Relaxed crystal structures

SrLuAgTe3 (Cmcm), relaxed in r2SCAN:
{"group": "Cmcm", "cell": {"a": 4.397, "b": 14.699, "c": 11.325}, "sites": [["Sr", "4c", 0, 0.2394, 0.25], ["Lu", "4a", 0, 0, 0], ["Ag", "4c", 0, 0.5293, 0.25], ["Te", "4c", 0, 0.9121, 0.25], ["Te", "8f", 0, 0.3601, 0.5523]]}

CaLuAgTe3 (Imm2), relaxed in r2SCAN:
{"group": "Imm2", "cell": {"a": 4.391, "b": 6.124, "c": 13.36}, "sites": [["Lu", "2a", 0, 0, 0], ["Ca", "2a", 0, 0, 0.3296], ["Ag", "2a", 0, 0, 0.6503], ["Te", "2b", 0, 0.5, 0.0006], ["Te", "2b", 0, 0.5, 0.3436], ["Te", "2b", 0, 0.5, 0.659]]}
